Relaxed structures from a DFT study of Al substituting for Cu at the metastable form of the coincidence interface of Al-terminated θ-CuAl2(001) with Ta-terminated WC-type TaN(0001)

They can include metastable forms and reference structures, such as a clean host or a free molecule. Learned potentials proposed many of the starting structures, and made any amorphous part.

A slab (Al63Cu30N45Ta60), relaxed in r2SCAN with the first 48 atoms held:
198
Lattice="6.0007 6.0007 0 -12.0015 6.0007 0 0 0 35.87" pbc="T T F"
N 1.967 2.003 13.746
N -9.244 5.205 13.701
N -1.64 5.608 13.749
N 5.959 5.995 13.748
N -4.458 6.418 13.737
N -7.236 7.208 13.728
N -5.248 9.198 13.729
N -0.849 2.811 13.8
N -3.647 3.6 13.75
N 3.955 4.006 13.758
N -6.449 4.395 13.77
N 1.171 4.793 13.791
N 3.167 6.791 13.792
N 0.359 7.603 13.777
N -2.434 8.411 13.771
Ta -2.058 4.021 15.233
Ta -4.83 4.807 15.187
Ta -7.667 5.622 15.172
Ta -0.032 5.969 15.22
Ta -10.415 6.375 15.155
Ta -2.847 6.792 15.186
Ta 1.994 7.993 15.224
Ta -8.406 8.381 15.191
Ta -3.663 9.628 15.174
Ta -6.42 10.367 15.196
Ta -1.217 1.165 15.271
Ta 0.796 3.179 15.269
Ta 2.786 5.175 15.32
Ta -5.641 7.603 15.251
Ta -0.816 8.777 15.311
Cu -6.507 4.689 17.241
Cu -2.725 8.471 17.238
Cu -9.609 7.434 17.337
Cu -5.468 11.582 17.341
Cu -2.266 2.542 17.418
Cu -0.575 4.23 17.422
Al -4.4 3.554 17.631
Al -8.997 4.958 17.6
Al -4.42 6.395 17.588
Al -1.588 6.365 17.612
Al 1.157 6.792 17.597
Al -7.696 9.639 17.56
Al -7.13 7.01 17.697
Al -5.054 9.099 17.7
Al 0.059 1.906 17.804
Al 1.781 4.058 17.799
Al 3.898 6.176 17.794
Al -0.806 8.773 18.719
Ta -1.244 1.205 6.514
Ta 0.756 3.206 6.513
Ta -2.042 4.003 6.514
Ta -4.841 4.802 6.507
Ta 2.757 5.206 6.514
Ta -7.642 5.603 6.5
Ta -0.041 6.003 6.515
Ta -10.445 6.406 6.503
Ta -2.84 6.802 6.507
Ta -5.642 7.604 6.5
Ta 1.959 8.003 6.515
Ta -8.445 8.406 6.504
Ta -0.84 8.802 6.508
Ta -3.642 9.604 6.5
Ta -6.445 10.406 6.504
N 1.955 2.007 7.98
N -0.843 2.805 7.989
N -3.642 3.603 7.987
N 3.955 4.007 7.981
N -6.442 4.402 7.979
N 1.157 4.805 7.99
N -9.245 5.205 7.973
N -1.641 5.603 7.987
N 5.955 6.007 7.98
N -4.442 6.403 7.978
N 3.157 6.805 7.99
N -7.245 7.206 7.973
N 0.358 7.604 7.988
N -2.441 8.404 7.979
N -5.245 9.206 7.973
Ta -1.239 1.199 9.416
Ta 0.762 3.2 9.415
Ta -2.037 3.998 9.414
Ta -4.837 4.797 9.405
Ta 2.762 5.2 9.417
Ta -7.637 5.598 9.396
Ta -0.036 5.998 9.416
Ta -10.44 6.4 9.399
Ta -2.836 6.798 9.405
Ta -5.637 7.599 9.397
Ta 1.964 7.998 9.416
Ta -8.439 8.401 9.401
Ta -0.836 8.798 9.409
Ta -3.637 9.599 9.396
Ta -6.439 10.401 9.401
N -9.241 5.202 10.846
N 1.957 2.007 10.859
N -0.841 2.802 10.879
N -3.64 3.599 10.87
N 3.957 4.005 10.863
N -6.441 4.398 10.861
N 1.161 4.802 10.88
N -1.638 5.601 10.87
N 5.955 6.005 10.86
N -4.441 6.402 10.858
N 3.16 6.801 10.88
N -7.241 7.203 10.851
N 0.36 7.602 10.875
N -2.436 8.402 10.862
N -5.242 9.202 10.851
Ta -1.239 1.2 12.337
Ta 0.761 3.2 12.336
Ta -2.037 3.998 12.325
Ta -4.84 4.797 12.311
Ta 2.763 5.199 12.34
Ta -7.637 5.597 12.294
Ta -0.035 6 12.329
Ta -10.441 6.402 12.293
Ta -2.836 6.801 12.311
Ta -5.639 7.6 12.303
Ta 1.962 7.997 12.33
Ta -8.439 8.402 12.305
Ta -0.837 8.799 12.333
Ta -3.636 9.598 12.295
Ta -6.441 10.4 12.306
Cu -3.446 1.926 19.342
Cu 0.052 5.394 19.342
Cu -8.818 8.336 19.331
Cu -6.382 10.764 19.319
Cu -3.209 7.871 19.433
Cu -5.943 5.165 19.455
Al -1.912 3.875 19.852
Al -10.26 6.221 19.888
Al -1.159 1.063 20.362
Al 0.892 3.096 20.372
Al -8.301 4.262 20.607
Al -5.154 9.01 20.622
Al 3.752 4.204 20.734
Al -3.896 5.83 20.719
Al 1.918 6.054 20.723
Al -7.087 7.091 20.653
Al -1.111 7.115 20.742
Al -5.175 3.08 20.767
Cu -6.06 11.139 21.649
Cu -3.086 2.148 21.705
Cu -0.173 5.03 21.689
Cu -9.183 8.027 21.675
Cu -3.147 8.086 21.79
Cu -6.138 5.097 21.851
Al 0.814 1.145 22.863
Al -1.075 3.031 22.898
Al 1.892 4.101 22.926
Al 3.855 6.082 22.918
Al -7.087 9.032 22.92
Al -8.201 6.038 22.991
Al -2.186 6.003 22.993
Al -5.175 7.117 22.99
Al 0.802 7.149 22.965
Al -1.123 9.078 22.988
Al -4.077 10.139 22.963
Al -4.085 4.157 23.054
Cu -3.127 2.095 24.137
Cu -0.122 5.065 24.111
Cu -9.165 8.094 24.117
Cu -6.132 11.104 24.054
Cu -3.141 8.064 24.183
Cu -6.172 5.095 24.316
Al 3.858 4.116 25.242
Al 1.936 6.024 25.204
Al -10.107 6.06 25.202
Al -1.091 7.08 25.241
Al -1.088 1.134 25.282
Al -5.179 2.983 25.28
Al 0.808 3.025 25.289
Al -2.136 4.103 25.275
Al -7.152 7.238 25.272
Al -5.181 9.064 25.276
Al -4.019 6.004 25.382
Al -2.307 10.086 25.372
Cu -6.078 11.038 26.506
Cu -3.151 8.011 26.614
Cu -3.245 2.02 26.673
Cu 0.023 5.101 26.664
Al -6.246 5.16 26.743
Cu -9.078 8.092 26.682
Al 0.783 1.067 27.539
Al -2.089 5.893 27.527
Al 0.221 7.641 27.52
Al -1.188 3.047 27.597
Al -4.007 4.089 27.733
Al -8.845 5.692 27.663
Cu 4.434 6.551 27.726
Al -4.671 9.548 27.907
Al 1.421 3.53 27.987
Al 2.141 5.966 27.975
Al -7.833 10.086 27.96
Al -7.02 7.613 28.148
Al -4.533 6.739 28.19
Al -1.743 9.28 28.157
Al -6.484 5.27 29.385

A slab (Al62Cu31N45Ta60), relaxed in r2SCAN with the first 48 atoms held:
198
Lattice="6.0007 6.0007 0 -12.0015 6.0007 0 0 0 35.87" pbc="T T F"
N 1.967 2.003 13.746
N -9.244 5.205 13.701
N -1.64 5.608 13.749
N 5.959 5.995 13.748
N -4.458 6.418 13.737
N -7.236 7.208 13.728
N -5.248 9.198 13.729
N -0.849 2.811 13.8
N -3.647 3.6 13.75
N 3.955 4.006 13.758
N -6.449 4.395 13.77
N 1.171 4.793 13.791
N 3.167 6.791 13.792
N 0.359 7.603 13.777
N -2.434 8.411 13.771
Ta -2.058 4.021 15.233
Ta -4.83 4.807 15.187
Ta -7.667 5.622 15.172
Ta -0.032 5.969 15.22
Ta -10.415 6.375 15.155
Ta -2.847 6.792 15.186
Ta 1.994 7.993 15.224
Ta -8.406 8.381 15.191
Ta -3.663 9.628 15.174
Ta -6.42 10.367 15.196
Ta -1.217 1.165 15.271
Ta 0.796 3.179 15.269
Ta 2.786 5.175 15.32
Ta -5.641 7.603 15.251
Ta -0.816 8.777 15.311
Cu -6.507 4.689 17.241
Cu -2.725 8.471 17.238
Cu -9.609 7.434 17.337
Cu -5.468 11.582 17.341
Cu -2.266 2.542 17.418
Cu -0.575 4.23 17.422
Al -4.4 3.554 17.631
Al -8.997 4.958 17.6
Al -4.42 6.395 17.588
Al -1.588 6.365 17.612
Al 1.157 6.792 17.597
Al -7.696 9.639 17.56
Al -7.13 7.01 17.697
Al -5.054 9.099 17.7
Al 0.059 1.906 17.804
Al 1.781 4.058 17.799
Al 3.898 6.176 17.794
Al -0.806 8.773 18.719
Ta -1.244 1.205 6.514
Ta 0.756 3.206 6.514
Ta -2.042 4.003 6.514
Ta -4.841 4.802 6.507
Ta 2.757 5.206 6.514
Ta -7.642 5.603 6.5
Ta -0.041 6.003 6.515
Ta -10.445 6.406 6.503
Ta -2.84 6.802 6.507
Ta -5.642 7.604 6.5
Ta 1.959 8.003 6.515
Ta -8.445 8.406 6.504
Ta -0.84 8.802 6.508
Ta -3.642 9.604 6.5
Ta -6.445 10.406 6.504
N 1.955 2.007 7.98
N -0.843 2.805 7.99
N -3.642 3.603 7.987
N 3.955 4.007 7.981
N -6.442 4.402 7.979
N 1.157 4.805 7.99
N -9.245 5.205 7.973
N -1.641 5.603 7.987
N 5.955 6.007 7.98
N -4.442 6.403 7.978
N 3.157 6.805 7.99
N -7.245 7.206 7.973
N 0.359 7.604 7.988
N -2.441 8.404 7.979
N -5.245 9.206 7.974
Ta -1.239 1.2 9.416
Ta 0.762 3.2 9.416
Ta -2.037 3.998 9.415
Ta -4.837 4.797 9.406
Ta 2.762 5.2 9.417
Ta -7.637 5.598 9.396
Ta -0.036 5.998 9.416
Ta -10.44 6.4 9.399
Ta -2.836 6.798 9.406
Ta -5.637 7.599 9.397
Ta 1.964 7.998 9.416
Ta -8.439 8.401 9.401
Ta -0.836 8.798 9.41
Ta -3.637 9.599 9.396
Ta -6.439 10.401 9.402
N -9.241 5.202 10.846
N 1.957 2.007 10.859
N -0.841 2.802 10.879
N -3.64 3.599 10.87
N 3.957 4.005 10.863
N -6.441 4.398 10.861
N 1.161 4.802 10.88
N -1.638 5.602 10.87
N 5.955 6.005 10.86
N -4.441 6.402 10.858
N 3.16 6.801 10.881
N -7.241 7.203 10.851
N 0.36 7.602 10.875
N -2.436 8.402 10.862
N -5.242 9.202 10.851
Ta -1.239 1.201 12.337
Ta 0.761 3.2 12.337
Ta -2.037 3.998 12.325
Ta -4.84 4.797 12.311
Ta 2.763 5.199 12.34
Ta -7.637 5.597 12.295
Ta -0.035 6 12.329
Ta -10.441 6.402 12.293
Ta -2.836 6.801 12.311
Ta -5.639 7.6 12.303
Ta 1.962 7.997 12.33
Ta -8.439 8.402 12.305
Ta -0.837 8.799 12.333
Ta -3.636 9.598 12.295
Ta -6.441 10.401 12.306
Cu -3.432 1.91 19.344
Cu 0.064 5.387 19.344
Cu -8.829 8.347 19.338
Cu -6.386 10.763 19.329
Cu -5.926 5.171 19.439
Cu -3.204 7.879 19.429
Al -1.905 3.871 19.843
Al -10.274 6.234 19.879
Al -1.16 1.058 20.372
Al 0.895 3.096 20.388
Al -8.324 4.287 20.607
Al -7.092 7.1 20.639
Al -5.146 9.018 20.634
Al -5.154 3.071 20.746
Al -3.869 5.825 20.703
Al 1.92 6.05 20.742
Al -1.098 7.108 20.736
Al 3.76 4.197 20.765
Cu -3.08 2.146 21.717
Cu -0.174 5.023 21.696
Cu -9.179 8.027 21.699
Cu -6.058 11.145 21.671
Cu -6.135 5.095 21.803
Cu -3.128 8.094 21.778
Al 0.825 1.143 22.913
Al -1.079 3.034 22.929
Al 3.849 6.088 22.94
Al -7.076 9.014 22.95
Al -4.083 4.148 23.041
Al 1.897 4.098 22.952
Al -8.188 6.042 22.997
Al -2.188 6.008 22.994
Al -5.152 7.121 22.953
Al 0.813 7.149 22.982
Al -1.106 9.071 22.968
Al -4.067 10.139 22.983
Cu -0.125 5.063 24.129
Cu -9.132 8.075 24.149
Cu -6.137 11.098 24.074
Cu -3.141 2.107 24.168
Cu -6.152 5.104 24.203
Cu -3.121 8.081 24.175
Al 1.932 6.026 25.211
Al -1.07 7.092 25.232
Al -1.094 1.136 25.302
Al 0.823 3.013 25.296
Al -5.213 3.056 25.337
Al -2.182 4.13 25.292
Al 3.866 4.083 25.302
Al -10.075 6.02 25.253
Al -4.096 6.042 25.342
Al -5.173 9.034 25.285
Al -8.183 4.126 25.369
Al -7.08 7.179 25.367
Cu -6.109 11.028 26.506
Cu -6.182 5.175 26.609
Cu -3.052 8.062 26.606
Cu -3.262 2.069 26.723
Cu -0.001 5.088 26.704
Cu -9.044 8.092 26.68
Al -2.202 5.867 27.489
Al 0.25 7.537 27.516
Al 0.904 0.952 27.601
Al -1.133 3.009 27.561
Al -8.434 5.874 27.636
Al -4.232 9.965 27.647
Al -4.208 4.176 27.745
Cu 4.487 6.578 27.758
Al -4.792 6.966 27.812
Al 2.205 5.933 27.942
Al 1.453 3.49 27.977
Al -1.475 9.391 27.997
Al -7.821 10.098 28.041
Al -7.105 7.789 28.819
Al -6.304 5.329 29.315

A slab (Al63Cu30N45Ta60), relaxed in r2SCAN with the first 48 atoms held:
198
Lattice="6.0007 6.0007 0 -12.0015 6.0007 0 0 0 35.87" pbc="T T F"
N 1.967 2.003 13.746
N -9.244 5.205 13.701
N -1.64 5.608 13.749
N 5.959 5.995 13.748
N -4.458 6.418 13.737
N -7.236 7.208 13.728
N -5.248 9.198 13.729
N -0.849 2.811 13.8
N -3.647 3.6 13.75
N 3.955 4.006 13.758
N -6.449 4.395 13.77
N 1.171 4.793 13.791
N 3.167 6.791 13.792
N 0.359 7.603 13.777
N -2.434 8.411 13.771
Ta -2.058 4.021 15.233
Ta -4.83 4.807 15.187
Ta -7.667 5.622 15.172
Ta -0.032 5.969 15.22
Ta -10.415 6.375 15.155
Ta -2.847 6.792 15.186
Ta 1.994 7.993 15.224
Ta -8.406 8.381 15.191
Ta -3.663 9.628 15.174
Ta -6.42 10.367 15.196
Ta -1.217 1.165 15.271
Ta 0.796 3.179 15.269
Ta 2.786 5.175 15.32
Ta -5.641 7.603 15.251
Ta -0.816 8.777 15.311
Cu -6.507 4.689 17.241
Cu -2.725 8.471 17.238
Cu -9.609 7.434 17.337
Cu -5.468 11.582 17.341
Cu -2.266 2.542 17.418
Cu -0.575 4.23 17.422
Al -4.4 3.554 17.631
Al -8.997 4.958 17.6
Al -4.42 6.395 17.588
Al -1.588 6.365 17.612
Al 1.157 6.792 17.597
Al -7.696 9.639 17.56
Al -7.13 7.01 17.697
Al -5.054 9.099 17.7
Al 0.059 1.906 17.804
Al 1.781 4.058 17.799
Al 3.898 6.176 17.794
Al -0.806 8.773 18.719
Ta -1.244 1.205 6.514
Ta 0.756 3.206 6.513
Ta -2.042 4.003 6.514
Ta -4.841 4.802 6.507
Ta 2.757 5.206 6.514
Ta -7.642 5.603 6.5
Ta -0.041 6.003 6.515
Ta -10.445 6.406 6.503
Ta -2.84 6.802 6.507
Ta -5.642 7.604 6.5
Ta 1.959 8.003 6.515
Ta -8.445 8.406 6.504
Ta -0.84 8.802 6.508
Ta -3.642 9.604 6.5
Ta -6.445 10.406 6.504
N 1.955 2.007 7.98
N -0.843 2.805 7.99
N -3.642 3.603 7.987
N 3.955 4.007 7.981
N -6.442 4.402 7.979
N 1.157 4.805 7.99
N -9.245 5.205 7.973
N -1.641 5.603 7.987
N 5.955 6.007 7.98
N -4.442 6.403 7.978
N 3.157 6.805 7.99
N -7.245 7.206 7.973
N 0.359 7.604 7.988
N -2.441 8.404 7.979
N -5.245 9.206 7.973
Ta -1.239 1.199 9.416
Ta 0.762 3.2 9.415
Ta -2.037 3.998 9.415
Ta -4.837 4.797 9.405
Ta 2.762 5.2 9.417
Ta -7.637 5.598 9.396
Ta -0.036 5.998 9.416
Ta -10.44 6.4 9.399
Ta -2.836 6.798 9.405
Ta -5.637 7.599 9.397
Ta 1.964 7.998 9.416
Ta -8.439 8.401 9.401
Ta -0.836 8.798 9.409
Ta -3.637 9.599 9.396
Ta -6.439 10.401 9.402
N -9.241 5.202 10.846
N 1.957 2.007 10.859
N -0.841 2.802 10.879
N -3.64 3.599 10.87
N 3.957 4.005 10.863
N -6.441 4.398 10.861
N 1.161 4.802 10.88
N -1.638 5.602 10.87
N 5.956 6.005 10.86
N -4.441 6.402 10.858
N 3.16 6.801 10.881
N -7.241 7.203 10.851
N 0.36 7.602 10.875
N -2.436 8.402 10.861
N -5.242 9.202 10.851
Ta -1.239 1.201 12.337
Ta 0.761 3.2 12.336
Ta -2.037 3.999 12.325
Ta -4.84 4.798 12.311
Ta 2.763 5.2 12.34
Ta -7.637 5.597 12.295
Ta -0.035 6 12.329
Ta -10.441 6.402 12.293
Ta -2.836 6.801 12.31
Ta -5.639 7.6 12.303
Ta 1.962 7.997 12.33
Ta -8.439 8.402 12.305
Ta -0.837 8.799 12.333
Ta -3.636 9.598 12.295
Ta -6.441 10.401 12.306
Cu -3.444 1.899 19.328
Cu -8.821 8.346 19.32
Cu -6.366 10.767 19.325
Cu -5.935 5.182 19.446
Cu 0.025 5.398 19.357
Cu -3.199 7.898 19.446
Al -1.932 3.872 19.855
Al -10.255 6.226 19.897
Al -1.135 1.046 20.361
Al 0.885 3.127 20.375
Al -8.299 4.262 20.609
Al -7.077 7.109 20.633
Al -5.145 9.024 20.639
Al -5.151 3.09 20.741
Al 3.765 4.203 20.73
Al -3.882 5.854 20.714
Al 1.917 6.04 20.721
Al -1.107 7.141 20.764
Cu -9.197 8.035 21.645
Cu -3.054 2.143 21.663
Cu -0.169 5.074 21.732
Cu -6.061 11.12 21.685
Cu -6.129 5.107 21.828
Cu -3.143 8.1 21.819
Al 0.803 1.144 22.853
Al -1.053 3.047 22.874
Al 1.881 4.136 22.929
Al -8.216 6.033 22.926
Al 3.878 6.068 22.922
Al -7.083 9.026 22.912
Al -4.042 4.176 22.985
Al -2.174 6.06 23.045
Al -5.169 7.116 22.994
Al 0.818 7.166 22.965
Al -1.108 9.096 22.997
Al -4.08 10.142 22.99
Cu -3.079 2.087 24.07
Cu -9.187 8.118 24.062
Cu -6.12 11.07 24.127
Cu -0.128 5.125 24.173
Cu -3.135 8.103 24.222
Cu -6.13 5.101 24.317
Al -5.089 3.026 25.163
Al -2.124 4.112 25.211
Al 3.828 4.118 25.212
Al -10.134 6.103 25.185
Al 1.933 6.065 25.23
Al -7.227 7.144 25.157
Al -1.062 1.126 25.281
Al 0.794 3.057 25.284
Al -8.289 4.159 25.348
Al -3.978 6.052 25.362
Al -1.053 7.174 25.395
Al -5.229 8.979 25.358
Cu -3.186 2.079 26.602
Cu -3.142 8.101 26.611
Cu -9.138 8.18 26.645
Cu -6.114 10.967 26.607
Cu -0.064 5.173 26.717
Al -6.139 5.111 26.865
Al -1.127 3.016 27.536
Al -3.586 4.335 27.487
Al -8.702 5.875 27.474
Al 0.808 1.021 27.576
Al -6.747 7.995 27.561
Al 0.452 8.146 27.57
Cu 4.407 6.571 27.721
Al 1.356 3.596 27.98
Al 3.941 4.202 27.969
Al 2.023 6.118 27.969
Al -1.832 6.437 28.013
Al -4.457 9.75 28.012
Al -1.724 9.461 28.137
Al -4.542 6.736 28.164
Al -3.141 8.121 29.767

A slab (Al62Cu31N45Ta60), relaxed in r2SCAN with the first 48 atoms held:
198
Lattice="6.0007 6.0007 0 -12.0015 6.0007 0 0 0 35.87" pbc="T T F"
N 1.967 2.003 13.746
N -9.244 5.205 13.701
N -1.64 5.608 13.749
N 5.959 5.995 13.748
N -4.458 6.418 13.737
N -7.236 7.208 13.728
N -5.248 9.198 13.729
N -0.849 2.811 13.8
N -3.647 3.6 13.75
N 3.955 4.006 13.758
N -6.449 4.395 13.77
N 1.171 4.793 13.791
N 3.167 6.791 13.792
N 0.359 7.603 13.777
N -2.434 8.411 13.771
Ta -2.058 4.021 15.233
Ta -4.83 4.807 15.187
Ta -7.667 5.622 15.172
Ta -0.032 5.969 15.22
Ta -10.415 6.375 15.155
Ta -2.847 6.792 15.186
Ta 1.994 7.993 15.224
Ta -8.406 8.381 15.191
Ta -3.663 9.628 15.174
Ta -6.42 10.367 15.196
Ta -1.217 1.165 15.271
Ta 0.796 3.179 15.269
Ta 2.786 5.175 15.32
Ta -5.641 7.603 15.251
Ta -0.816 8.777 15.311
Cu -6.507 4.689 17.241
Cu -2.725 8.471 17.238
Cu -9.609 7.434 17.337
Cu -5.468 11.582 17.341
Cu -2.266 2.542 17.418
Cu -0.575 4.23 17.422
Al -4.4 3.554 17.631
Al -8.997 4.958 17.6
Al -4.42 6.395 17.588
Al -1.588 6.365 17.612
Al 1.157 6.792 17.597
Al -7.696 9.639 17.56
Al -7.13 7.01 17.697
Al -5.054 9.099 17.7
Al 0.059 1.906 17.804
Al 1.781 4.058 17.799
Al 3.898 6.176 17.794
Al -0.806 8.773 18.719
Ta -1.244 1.205 6.514
Ta 0.756 3.206 6.514
Ta -2.042 4.003 6.514
Ta -4.841 4.802 6.507
Ta 2.757 5.206 6.514
Ta -7.642 5.603 6.5
Ta -0.041 6.003 6.515
Ta -10.445 6.406 6.503
Ta -2.84 6.802 6.507
Ta -5.642 7.604 6.5
Ta 1.959 8.003 6.515
Ta -8.445 8.406 6.504
Ta -0.84 8.802 6.508
Ta -3.642 9.604 6.5
Ta -6.445 10.406 6.504
N 1.955 2.007 7.98
N -0.843 2.805 7.99
N -3.642 3.603 7.987
N 3.955 4.007 7.981
N -6.442 4.402 7.979
N 1.157 4.805 7.99
N -9.245 5.205 7.973
N -1.641 5.603 7.987
N 5.955 6.007 7.98
N -4.442 6.403 7.978
N 3.157 6.805 7.99
N -7.245 7.206 7.973
N 0.359 7.604 7.988
N -2.441 8.404 7.979
N -5.245 9.206 7.974
Ta -1.239 1.2 9.416
Ta 0.762 3.2 9.416
Ta -2.037 3.998 9.415
Ta -4.837 4.797 9.405
Ta 2.762 5.2 9.417
Ta -7.637 5.598 9.396
Ta -0.036 5.998 9.416
Ta -10.44 6.4 9.399
Ta -2.836 6.798 9.405
Ta -5.637 7.599 9.397
Ta 1.964 7.998 9.416
Ta -8.439 8.401 9.401
Ta -0.836 8.798 9.409
Ta -3.637 9.599 9.396
Ta -6.439 10.401 9.402
N -9.241 5.202 10.846
N 1.957 2.007 10.859
N -0.841 2.802 10.879
N -3.64 3.599 10.87
N 3.957 4.005 10.863
N -6.441 4.398 10.861
N 1.161 4.802 10.88
N -1.638 5.602 10.87
N 5.955 6.005 10.86
N -4.441 6.402 10.858
N 3.16 6.801 10.881
N -7.241 7.203 10.851
N 0.36 7.602 10.875
N -2.436 8.402 10.861
N -5.242 9.202 10.851
Ta -1.239 1.201 12.337
Ta 0.761 3.2 12.336
Ta -2.037 3.998 12.325
Ta -4.84 4.798 12.311
Ta 2.763 5.199 12.34
Ta -7.637 5.597 12.295
Ta -0.035 6 12.329
Ta -10.441 6.402 12.293
Ta -2.837 6.801 12.311
Ta -5.639 7.6 12.303
Ta 1.962 7.997 12.33
Ta -8.439 8.402 12.305
Ta -0.837 8.799 12.333
Ta -3.636 9.598 12.295
Ta -6.441 10.401 12.306
Cu -3.452 1.925 19.348
Cu 0.045 5.401 19.343
Cu -8.83 8.349 19.32
Cu -6.371 10.771 19.32
Cu -5.926 5.183 19.447
Cu -3.211 7.892 19.447
Al -1.912 3.871 19.847
Al -10.257 6.222 19.9
Al -1.153 1.057 20.369
Al 0.882 3.112 20.369
Al -8.3 4.264 20.608
Al -7.084 7.118 20.629
Al -5.141 9.038 20.637
Al 3.759 4.213 20.723
Al -3.879 5.837 20.729
Al 1.91 6.052 20.728
Al -1.12 7.126 20.749
Al -5.185 3.084 20.773
Cu -3.089 2.145 21.702
Cu -0.187 5.043 21.697
Cu -9.196 8.04 21.65
Cu -6.07 11.136 21.672
Cu -6.141 5.126 21.83
Cu -3.147 8.109 21.822
Al 0.804 1.143 22.859
Al -1.085 3.032 22.907
Al 1.881 4.133 22.916
Al -8.223 6.043 22.941
Al 3.866 6.086 22.927
Al -7.076 9.048 22.901
Al -2.213 6.022 22.998
Al -5.157 7.136 23.009
Al 0.787 7.172 22.971
Al -1.119 9.126 23.008
Al -4.081 10.16 22.978
Al -4.103 4.172 23.055
Cu -3.139 2.103 24.11
Cu -0.14 5.076 24.108
Cu -9.189 8.127 24.072
Cu -6.122 11.099 24.122
Cu -3.123 8.116 24.235
Cu -6.135 5.133 24.3
Al -7.187 7.22 25.137
Al 3.845 4.139 25.178
Al -10.135 6.085 25.2
Al -1.056 7.086 25.2
Al -1.106 1.133 25.28
Al -5.216 3.048 25.304
Al 0.76 3.04 25.27
Al -2.222 4.159 25.266
Al 1.913 6.058 25.258
Al -5.155 9.055 25.299
Al -8.188 4.223 25.402
Al -4.061 6.118 25.462
Cu -3.289 2.13 26.592
Cu -0.103 5.134 26.616
Cu -2.821 8.117 26.638
Cu -9.172 8.262 26.642
Cu -6.134 10.931 26.69
Cu -6.205 5.596 26.819
Al 0.732 1.089 27.518
Al -8.631 6.064 27.45
Al -6.673 8.305 27.468
Al -1.3 3.106 27.612
Al -4.299 4.168 27.626
Al -2.202 5.805 27.706
Cu 4.318 6.641 27.695
Al -0.171 7.624 27.668
Al -4.129 9.843 27.83
Al 3.774 4.306 27.928
Al 1.249 3.631 27.975
Al 1.917 6.204 28.023
Al -7.363 3.898 28.139
Al -4.566 6.949 28.163
Al -2.488 7.942 29.361
